Relaxed point defects in CaGeO3 (P-1)

Each is one defect in a periodic cell, named by the atoms that it adds and removes. Nearby atoms may have rearranged, and its site needn't be the most stable one. Unless it was free, the lattice is the bulk crystal's, which may come from another functional.

Pb in place of one Ge atom (Ca12Ge11O36Pb), loosely relaxed in r2SCAN:
60
Lattice="-0.6612 5.6503 7.8797 6.6545 -1.8934 7.8672 7.2855 7.5425 -0.0241" pbc="T T T"
O 5.268 5.683 0.915
O 7.418 7.459 1.451
O 2.985 4.389 1.892
O 1.944 1.913 2.096
Ca 5.234 3.809 2.351
Ge 1.511 0.246 2.5
Ge 1.529 3.6 2.51
O 5.345 1.84 3.628
O 5.348 5.712 3.741
O 1.283 3.755 4.23
O 8.594 7.573 4.177
Ge 5.179 2.022 5.342
Ge 5.15 5.434 5.428
Ge 5.147 9.62 5.423
Ca 8.594 5.737 5.497
Ca 1.409 5.617 5.559
Ca 8.721 9.426 5.577
O 4.817 3.713 5.765
O 3.71 1.237 5.997
O 3.658 6.111 6.14
O 6.572 1.648 6.326
O 10.892 5.979 6.338
O 6.552 9.239 6.387
O 6.505 5.823 6.463
O 8.592 3.703 6.846
O 1.587 3.757 7.194
Ge 3.354 7.526 7.213
O 8.917 7.609 7.183
Ge 10.655 7.536 7.257
Ca 6.44 3.693 7.753
Ca 6.579 11.355 7.758
Ca 6.848 0.017 7.978
Ca 6.782 7.542 8.033
Pb 10.097 3.825 8.087
Ge 2.62 3.72 8.594
O 4.439 7.543 8.576
O 11.792 7.623 8.567
O 4.357 3.738 8.659
O 6.787 5.311 9.348
O 6.743 9.713 9.347
O 6.766 2.006 9.373
O 9.726 5.478 9.435
O 9.631 9.767 9.555
O 2.309 5.086 9.725
O 8 7.528 10.145
Ca 4.621 1.886 10.217
Ca 4.62 5.613 10.191
Ca 11.935 5.668 10.244
Ge 8.197 5.765 10.291
Ge 8.1 9.276 10.352
O 4.475 3.794 11.641
O 11.873 7.552 11.571
O 8.168 5.455 11.994
O 8.09 9.559 12.055
Ca 8.008 7.45 13.227
Ge 11.727 11.101 13.323
O 11.439 9.4 13.785
O 10.29 7.081 14.021
O 5.882 3.946 14.261
O 8.273 5.649 14.962

Pb in place of one Ge atom (Ca12Ge11O36Pb, charge +2), loosely relaxed in r2SCAN:
60
Lattice="-0.6612 5.6503 7.8797 6.6545 -1.8934 7.8672 7.2855 7.5425 -0.0241" pbc="T T T"
O 5.294 5.672 0.875
O 7.481 7.657 1.45
O 2.212 2.18 2.236
Ca 5.303 3.75 2.297
Ge 1.61 0.468 2.454
O 5.422 1.901 3.658
O 5.473 5.634 3.659
O 8.634 7.684 4.106
O 1.101 3.85 4.296
Ca 8.512 5.711 5.241
Ge 5.105 2.12 5.347
Ge 5.108 5.421 5.336
Ge 5.125 9.596 5.417
Ca 8.728 9.455 5.575
O 4.512 3.772 5.692
Ca 1.41 5.64 5.654
O 3.707 1.174 5.939
O 3.706 6.398 5.888
O 10.877 5.905 6.303
O 6.479 1.826 6.39
O 6.49 5.703 6.37
O 6.529 9.255 6.378
O 8.641 3.779 6.796
O 8.874 7.536 7.074
O 1.616 3.79 7.208
Ge 10.603 7.506 7.197
Ge 3.326 7.564 7.216
Pb 10.441 3.802 7.517
Ca 6.469 3.767 7.787
Ca 6.735 0.077 7.903
Ca 6.751 7.448 7.879
Ca 6.699 11.32 7.852
Ge 2.652 3.779 8.608
O 4.421 7.531 8.557
O 11.693 7.513 8.551
O 4.385 3.775 8.674
O 6.711 5.508 9.316
O 6.828 9.34 9.317
O 6.718 2.001 9.371
O 9.645 9.815 9.537
O 2.338 5.224 9.649
O 9.447 4.501 9.809
O 9.455 2.999 9.879
O 8.798 7.249 10.04
Ca 4.558 1.858 10.208
Ca 11.965 5.637 10.237
Ca 4.58 5.675 10.231
Ge 8.252 8.975 10.276
Ge 8.054 5.664 10.401
Ge 8.054 1.838 10.472
O 4.471 3.799 11.601
O 11.774 7.488 11.58
O 8.108 9.331 11.963
O 7.789 5.472 12.083
Ca 7.881 7.438 13.283
Ge 11.773 11.137 13.274
O 11.437 9.418 13.729
O 10.236 7.28 14.205
O 5.864 3.93 14.303
O 8.244 5.643 15.015

Pb in place of one Ge atom (Ca12Ge11O36Pb, charge +4), loosely relaxed in r2SCAN:
60
Lattice="-0.6612 5.6503 7.8797 6.6545 -1.8934 7.8672 7.2855 7.5425 -0.0241" pbc="T T T"
O 5.062 5.691 0.819
O 7.387 7.385 1.333
Pb 3.252 2.226 1.965
O 3.22 4.266 2.194
Ge 8.62 7.501 2.551
Ca 5.628 4.329 2.703
O 1.502 1.762 2.915
O 4.881 1.735 3.496
O 5.477 6.279 3.875
O 8.526 6.948 4.161
O 4.764 3.913 4.955
Ge 4.994 2.185 5.244
Ca 1.484 5.457 5.255
Ca 8.527 8.981 5.315
Ge 5.201 5.587 5.422
Ca 8.768 5.403 5.716
O 11.124 6.316 5.745
O 3.516 1.579 6.032
O 3.597 6.032 6.172
O 6.373 1.827 6.277
O 6.481 9.15 6.297
O 6.499 5.644 6.578
O 8.988 7.406 7.04
Ge 10.716 7.593 6.975
O 1.525 3.846 7.098
Ge 3.427 7.553 7.053
O 8.868 3.553 7.398
O 1.774 7.795 7.664
Ca 6.483 11.199 7.714
Ca 6.779 -0.151 7.783
Ca 6.573 3.794 7.936
Ca 6.89 7.522 7.988
O 11.81 7.586 8.332
O 4.312 3.794 8.54
Ge 2.563 3.918 8.486
O 4.366 7.523 8.571
Ge 9.976 3.642 8.755
O 6.784 9.49 9.311
O 6.849 5.633 9.434
O 2.303 5.428 9.581
O 9.631 5.071 9.791
O 9.48 10.25 9.785
O 6.599 2.449 9.951
Ca 11.567 9.264 9.968
Ca 11.84 5.81 10.053
O 8.8 7.605 10.104
Ca 4.758 5.488 10.177
Ge 8.132 9.234 10.401
Ge 8.237 5.933 10.475
O 6.467 2.721 11.242
O 11.957 7.619 11.422
O 4.913 3.565 11.476
O 7.706 9.374 12.084
O 7.97 5.638 12.173
Ge 11.797 7.713 13.13
Ge 11.892 11.013 13.225
Ca 7.981 7.58 13.471
O 11.419 9.383 13.665
O 10.285 6.974 13.769
O 6.065 3.833 14.122

Pb in place of one Ge atom (Ca12Ge11O36Pb, charge -2), loosely relaxed in r2SCAN:
60
Lattice="-0.6612 5.6503 7.8797 6.6545 -1.8934 7.8672 7.2855 7.5425 -0.0241" pbc="T T T"
O 5.153 5.825 0.638
O 3.475 3.744 0.834
O 7.475 7.604 1.409
Ca 5.339 3.808 2.22
Ge 1.498 0.294 2.594
O 1.96 1.937 3.026
O 5.434 1.957 3.596
O 5.194 5.698 3.673
O 8.377 7.191 4.125
O 0.455 3.835 4.724
Ge 5.129 2.168 5.29
Ca 8.586 9.352 5.329
Ge 5.14 9.614 5.326
Ge 5.062 5.537 5.406
Ca 8.699 5.532 5.513
O 4.641 3.815 5.731
Ca 1.435 5.654 5.738
O 3.661 1.338 5.884
O 10.993 6.101 5.989
O 3.688 6.337 6.196
O 6.507 1.792 6.31
O 6.539 5.714 6.352
O 6.473 9.148 6.355
O 8.943 7.511 7.022
Ge 10.684 7.529 7.038
O 8.865 3.762 7.052
O 1.579 3.771 7.316
Ge 3.315 7.838 7.418
Ca 6.571 11.344 7.634
Ca 6.464 3.72 7.769
Ca 6.848 7.458 7.889
Ca 6.768 0.124 7.974
Ge 10.092 3.596 8.285
O 11.696 7.589 8.454
O 4.603 7.475 8.56
Ge 2.621 3.815 8.696
O 4.359 3.79 8.675
O 6.674 1.981 9.281
O 6.792 5.449 9.313
O 6.828 9.556 9.279
O 9.641 4.893 9.555
O 2.342 5.287 9.706
O 9.643 9.965 9.807
O 8.575 7.442 9.907
Ca 11.905 5.637 10.094
Ca 4.672 1.892 10.236
Ca 4.642 5.716 10.159
Ge 8.221 5.72 10.291
Ge 8.159 9.124 10.335
Pb 8.246 2.239 10.749
O 4.685 3.887 11.52
O 11.825 7.446 11.481
O 8.054 5.535 12.005
O 7.912 9.295 12.041
Ge 11.891 11.123 13.188
Ca 8.008 7.438 13.391
O 11.498 9.431 13.56
O 10.269 7.139 13.939
O 5.872 4.04 14.319
O 8.248 5.63 15.064

Pb in place of one Ge atom (Ca12Ge11O36Pb, charge -1, atomic moments summing to 0.8 μB), loosely relaxed in r2SCAN:
60
Lattice="-0.6612 5.6503 7.8797 6.6545 -1.8934 7.8672 7.2855 7.5425 -0.0241" pbc="T T T"
O 3.215 4.014 1.296
O 7.491 7.634 1.395
Ca 5.306 3.778 2.21
Ge 1.512 0.297 2.586
O 1.977 1.941 3.048
O 5.498 1.9 3.564
O 5.285 5.681 3.617
O 8.396 7.195 4.115
O 0.526 3.833 4.705
Ge 5.182 2.114 5.254
Ge 5.135 5.444 5.324
Ge 5.183 9.593 5.337
Ca 8.666 9.303 5.358
Ca 8.693 5.545 5.525
O 4.61 3.759 5.604
Ca 1.394 5.69 5.701
O 3.728 1.263 5.855
O 10.977 6.038 6.001
O 3.698 6.229 6.053
O 6.549 1.829 6.312
O 6.54 9.092 6.31
O 6.521 5.684 6.372
O 8.968 7.509 7.023
Ge 10.709 7.487 7.033
O 8.864 3.809 7.119
O 1.668 7.535 7.229
Ge 3.415 7.595 7.219
O 1.545 3.805 7.278
Ca 6.536 11.372 7.687
Ca 6.462 3.726 7.779
Ca 6.78 0.105 7.918
Ca 6.877 7.465 7.911
Ge 10.024 3.732 8.424
O 11.717 7.56 8.45
O 11.761 3.947 8.515
O 4.564 7.501 8.522
O 4.332 3.789 8.615
Ge 2.592 3.83 8.654
O 6.644 1.946 9.25
O 6.785 5.419 9.35
O 6.785 9.616 9.281
O 9.631 5.011 9.684
O 2.344 5.299 9.678
O 9.601 9.981 9.76
O 8.457 7.499 9.883
Ca 11.939 5.657 10.113
Ca 4.585 1.855 10.157
Ca 4.633 5.671 10.16
Ge 8.111 9.185 10.341
Ge 8.169 5.799 10.359
Pb 8.176 2.165 10.674
O 4.652 3.809 11.495
O 11.793 7.474 11.487
O 8.03 5.621 12.074
O 7.934 9.331 12.057
Ge 11.866 11.101 13.172
Ca 8.065 7.521 13.462
O 11.641 9.404 13.628
O 10.325 7.128 14.009
O 5.866 4.071 14.263

Pb in place of one Ge atom (Ca12Ge11O36Pb, charge +1, atomic moments summing to 0.9 μB), loosely relaxed in r2SCAN:
60
Lattice="-0.6612 5.6503 7.8797 6.6545 -1.8934 7.8672 7.2855 7.5425 -0.0241" pbc="T T T"
O 5.283 5.69 0.944
O 7.433 7.466 1.443
O 2.997 4.42 1.909
O 1.955 1.924 2.071
Ca 5.236 3.787 2.353
Ge 1.528 0.251 2.491
Ge 1.545 3.609 2.512
O 5.34 1.834 3.63
O 5.389 5.719 3.769
O 1.293 3.753 4.228
O 8.589 7.582 4.166
Ge 5.165 2.009 5.342
Ge 5.132 9.63 5.428
Ge 5.128 5.419 5.455
Ca 8.602 5.739 5.49
Ca 1.396 5.596 5.576
Ca 8.72 9.428 5.579
O 4.802 3.704 5.767
O 3.701 1.226 6
O 3.644 6.121 6.133
O 6.565 1.652 6.323
O 10.881 5.971 6.353
O 6.543 9.251 6.384
O 6.498 5.817 6.479
O 8.602 3.707 6.852
O 1.588 3.757 7.195
Ge 3.347 7.532 7.217
O 8.907 7.6 7.185
Ge 10.647 7.534 7.267
Ca 6.44 3.656 7.741
Ca 6.585 11.354 7.755
Ca 6.831 0.016 7.965
Pb 10.143 3.819 8.049
Ca 6.772 7.585 8.006
Ge 2.628 3.72 8.588
O 4.436 7.546 8.576
O 11.789 7.621 8.573
O 4.366 3.739 8.66
O 6.803 5.284 9.347
O 6.779 2.011 9.378
O 9.751 5.472 9.422
O 6.742 9.707 9.354
O 9.634 9.767 9.552
O 2.319 5.087 9.721
O 8 7.524 10.129
Ca 4.618 1.889 10.223
Ca 4.603 5.609 10.2
Ca 11.958 5.694 10.238
Ge 8.231 5.77 10.263
Ge 8.111 9.277 10.349
O 4.474 3.791 11.65
O 11.851 7.558 11.578
O 8.136 5.434 11.966
O 8.085 9.547 12.053
Ca 7.993 7.464 13.231
Ge 11.714 11.1 13.331
O 11.421 9.403 13.811
O 10.275 7.089 14.028
O 5.874 3.947 14.263
O 8.264 5.647 14.952

Pb in place of one Ge atom (Ca12Ge11O36Pb, charge +3, atomic moments summing to 0.8 μB), loosely relaxed in r2SCAN:
60
Lattice="-0.6612 5.6503 7.8797 6.6545 -1.8934 7.8672 7.2855 7.5425 -0.0241" pbc="T T T"
O 4.944 5.601 0.736
O 7.489 7.537 1.442
Ca 5.067 3.819 2.356
O 1.639 2.121 2.5
Ge 1.477 0.137 2.628
O 5.155 1.761 3.553
O 1.243 2.765 3.601
O 5.333 5.808 3.643
O 8.62 7.491 4.287
Ge 5.189 2.052 5.253
Ge 5.228 5.53 5.331
Ge 5.232 9.642 5.299
O 4.916 3.785 5.556
Ca 8.74 5.655 5.643
O 11.147 6.291 5.691
Ca 8.751 9.282 5.757
Ca 1.53 5.708 5.987
O 3.744 1.48 6.155
O 6.618 1.682 6.203
O 3.757 6.109 6.191
O 6.556 5.867 6.432
O 6.566 9.289 6.382
Ge 10.821 7.476 7.034
O 1.478 3.739 7.232
O 8.814 3.806 7.194
O 9.07 7.464 7.181
O 1.759 7.632 7.226
Ge 3.517 7.599 7.171
Ca 6.319 3.731 7.529
Ca 6.384 11.31 7.792
Ca 6.865 0.096 7.931
Ca 6.836 7.614 7.967
O 11.851 7.42 8.425
Ge 2.511 3.756 8.638
O 4.242 3.751 8.632
Ge 9.87 3.866 8.583
O 4.543 7.595 8.571
O 6.444 2.015 9.13
O 6.88 5.047 9.408
O 9.73 5.509 9.405
O 6.62 9.665 9.406
O 2.307 5.235 9.709
O 9.442 9.883 9.702
O 9.351 2.724 9.864
Ca 11.658 9.222 9.96
Ca 4.628 5.635 10.078
Ca 11.972 5.674 10.127
Ge 8.239 5.782 10.295
O 7.867 7.474 10.321
Ge 7.93 9.286 10.475
Pb 7.34 3.076 10.571
O 5.225 3.539 11.472
O 12.039 7.535 11.457
O 8.144 4.76 11.769
O 7.948 9.519 12.175
Ge 4.7 3.519 13.177
Ca 8.157 7.721 13.571
O 11.474 9.428 13.59
O 10.391 6.988 13.794
O 5.982 3.902 14.295
